Relaxed surfaces of RuSi (P213)

Miller indices refer to the conventional cell with roughly a = 4.7 Å. A slab's termination, or an adsorbate's site, needn't be the most stable one. Unless it was free, the lattice is the bulk crystal's, which may come from another functional.

A (100) slab (20 Ru and 20 Si atoms), relaxed in r2SCAN with the first 16 atoms held:
40
Lattice="4.7052 0 0 0 4.7052 0 0 0 36.7297" pbc="T T F"
Ru 4.137 2.921 14.268
Si 1.941 1.941 14.424
Si 4.293 0.412 15.248
Ru 1.785 4.137 15.404
Ru 2.921 1.785 16.621
Si 0.412 2.764 16.777
Si 2.764 4.293 17.6
Ru 0.568 0.568 17.757
Ru 4.137 2.921 18.973
Si 1.941 1.941 19.129
Si 4.293 0.412 19.953
Ru 1.785 4.137 20.109
Ru 2.921 1.785 21.326
Si 0.412 2.764 21.482
Si 2.764 4.293 22.306
Ru 0.568 0.568 22.462
Ru 2.801 2.01 7.412
Si 0.457 2.756 7.464
Si 2.815 4.348 8.113
Ru 0.542 0.48 8.342
Si 1.924 1.967 9.657
Ru 4.169 2.934 9.654
Si 4.311 0.446 10.541
Ru 1.795 4.148 10.71
Ru 2.909 1.785 11.921
Si 0.418 2.762 12.06
Si 2.769 4.29 12.888
Ru 0.566 0.569 13.06
Ru 4.14 2.922 23.67
Si 1.936 1.938 23.842
Si 4.287 0.41 24.67
Ru 1.796 4.137 24.808
Ru 2.91 1.795 26.02
Si 0.394 2.799 26.189
Ru 0.536 0.582 27.075
Si 2.781 4.32 27.073
Ru 4.163 2.833 28.388
Si 1.89 1.995 28.617
Si 4.248 0.404 29.266
Ru 1.904 4.362 29.318

A (201) slab (32 Ru and 32 Si atoms), relaxed in r2SCAN with the first 22 atoms held:
64
Lattice="4.7052 0 0 0 10.5213 0 0 0 29.8336" pbc="T T F"
Ru 0.568 2.358 11.996
Ru 4.137 10.231 12.032
Si 0.412 4.761 12.102
Si 2.764 5.76 13.523
Ru 1.785 0.29 13.593
Ru 2.921 8.163 13.629
Si 1.941 2.972 13.838
Si 4.293 1.236 13.891
Ru 4.137 3.919 14.137
Ru 0.568 6.567 14.101
Si 0.412 8.969 14.207
Si 2.764 9.969 15.627
Ru 2.921 1.85 15.733
Ru 1.785 4.499 15.697
Si 1.941 7.181 15.942
Si 4.293 5.445 15.995
Ru 0.568 0.254 16.205
Ru 4.137 8.127 16.241
Si 0.412 2.657 16.311
Si 2.764 3.656 17.731
Ru 2.921 6.059 17.837
Ru 1.785 8.707 17.801
Si 2.829 3.69 7.33
Ru 1.772 8.873 7.353
Si 1.838 0.786 7.549
Ru 2.849 6.094 7.556
Si 4.252 9.706 7.585
Ru 0.494 4.382 7.829
Si 0.46 6.824 7.765
Ru 4.098 1.687 7.859
Si 2.728 7.818 9.293
Ru 1.79 2.359 9.393
Ru 2.867 10.232 9.496
Si 1.934 5.101 9.579
Si 4.27 3.267 9.672
Ru 4.182 6.013 9.941
Ru 0.545 8.654 9.919
Si 0.384 0.53 9.966
Si 2.756 1.539 11.429
Ru 2.922 3.949 11.507
Ru 1.8 6.593 11.492
Si 1.931 9.279 11.727
Si 4.292 7.538 11.786
Si 1.939 0.879 18.047
Si 4.284 9.659 18.107
Ru 4.152 1.824 18.341
Ru 0.569 4.468 18.327
Si 0.403 6.878 18.405
Ru 1.829 2.404 19.893
Si 2.737 7.887 19.868
Ru 2.897 10.284 19.914
Si 1.918 5.15 20.161
Si 4.287 3.316 20.254
Ru 0.514 8.707 20.338
Ru 4.143 6.058 20.44
Si 0.376 0.599 20.541
Ru 2.847 4.035 22.004
Ru 1.746 6.73 21.975
Si 2.812 1.593 22.068
Si 1.899 9.232 22.248
Ru 0.496 2.323 22.277
Si 4.191 7.631 22.285
Si 0.477 4.727 22.503
Ru 4.124 10.065 22.481
